Relaxed structures from a DFT study of the reaction AlCH3(g) + H* → AlH(CH3)* (insertion in a surface bond) at a surface C atom on H-covered 4H-SiC(000-1)

They can include metastable forms and reference structures, such as a clean host or a free molecule. Learned potentials proposed many of the starting structures, and made any amorphous part.

A slab (AlC49H27Si48), relaxed in r2SCAN+rVV10 with the first 36 atoms held:
125
Lattice="10.6518 0 0 -5.3259 9.2247 0 0 0 27.5" pbc="T T F"
H 3.551 0 6
H 8.877 0 6
H 0.888 1.538 6
H 6.213 1.538 6
H -1.775 3.075 6
H 3.551 3.075 6
H 0.888 4.612 6
H 6.213 4.612 6
H -1.775 6.15 6
H 3.551 6.15 6
H -4.438 7.687 6
H 0.888 7.687 6
Si 3.551 0 7.49
Si 8.877 0 7.49
Si 0.888 1.538 7.49
Si 6.213 1.538 7.49
Si -1.775 3.075 7.49
Si 3.551 3.075 7.49
Si 0.888 4.612 7.49
Si 6.213 4.612 7.49
Si -1.775 6.15 7.49
Si 3.551 6.15 7.49
Si -4.438 7.687 7.49
Si 0.888 7.687 7.49
C 0 0 8.117
C 5.326 0 8.117
C 2.663 1.538 8.117
C 7.989 1.538 8.117
C 0 3.075 8.117
C 5.326 3.075 8.117
C -2.663 4.612 8.117
C 2.663 4.612 8.117
C 0 6.15 8.117
C 5.326 6.15 8.117
C -2.663 7.687 8.117
C 2.663 7.687 8.117
Si 0 0 10.007
Si 5.326 0 10.007
Si 2.663 1.537 10.007
Si 7.989 1.538 10.007
Si 0 3.075 10.007
Si 5.326 3.075 10.007
Si -2.663 4.612 10.007
Si 2.663 4.612 10.007
Si 0 6.15 10.008
Si 5.326 6.15 10.007
Si -2.663 7.687 10.007
Si 2.663 7.687 10.007
C 3.551 0 10.641
C 8.876 0 10.642
C 0.888 1.537 10.641
C 6.214 1.537 10.642
C -1.775 3.075 10.642
C 3.551 3.075 10.641
C 0.888 4.612 10.642
C 6.214 4.612 10.642
C -1.775 6.15 10.642
C 3.55 6.15 10.642
C -4.438 7.687 10.641
C 0.888 7.687 10.642
Si 3.55 -0.001 12.525
Si 8.876 0 12.525
Si 0.887 1.537 12.525
Si 6.214 1.537 12.525
Si -1.775 3.075 12.526
Si 3.551 3.075 12.524
Si 0.887 4.613 12.525
Si 6.215 4.612 12.525
Si -1.775 6.149 12.526
Si 3.55 6.151 12.525
Si -4.438 7.687 12.525
Si 0.887 7.687 12.526
C 1.775 -0.001 13.154
C 7.101 0 13.155
C -0.888 1.537 13.155
C 4.438 1.537 13.154
C 1.776 3.075 13.153
C 7.101 3.075 13.156
C -0.887 4.612 13.156
C 4.438 4.613 13.153
C -3.551 6.15 13.155
C 1.775 6.15 13.156
C -0.888 7.687 13.156
C 4.438 7.687 13.155
Si 1.773 0 15.045
Si 7.102 -0.001 15.046
Si -0.888 1.537 15.046
Si 4.439 1.534 15.044
Si 1.771 3.073 15.042
Si 7.102 3.075 15.047
Si -0.889 4.611 15.048
Si 4.441 4.615 15.042
Si 1.775 6.149 15.047
Si -3.551 6.15 15.046
Si -0.888 7.686 15.047
Si 4.439 7.688 15.047
C 3.55 -0.001 15.642
C 8.876 0 15.643
C 0.887 1.536 15.638
C 6.213 1.537 15.643
C -1.776 3.074 15.643
C 3.55 3.075 15.632
C 0.888 4.611 15.643
C 6.214 4.613 15.642
C -1.776 6.149 15.644
C 3.551 6.149 15.643
C -4.438 7.687 15.643
C 0.888 7.687 15.643
H 8.878 0.001 16.744
H 0.891 1.542 16.74
H 6.214 1.535 16.744
H -1.776 3.074 16.744
H 3.575 3.088 16.734
H 0.886 4.602 16.745
H 6.213 4.616 16.742
H -1.778 6.148 16.745
H 3.553 6.15 16.744
H -4.436 7.691 16.743
H 0.888 7.687 16.744
H -1.783 9.223 16.744
H 5.159 3.035 18.699
H 4.345 4.595 18.753
Al 2.617 2.69 19.173
C 4.38 3.603 19.222
H 4.724 3.748 20.253
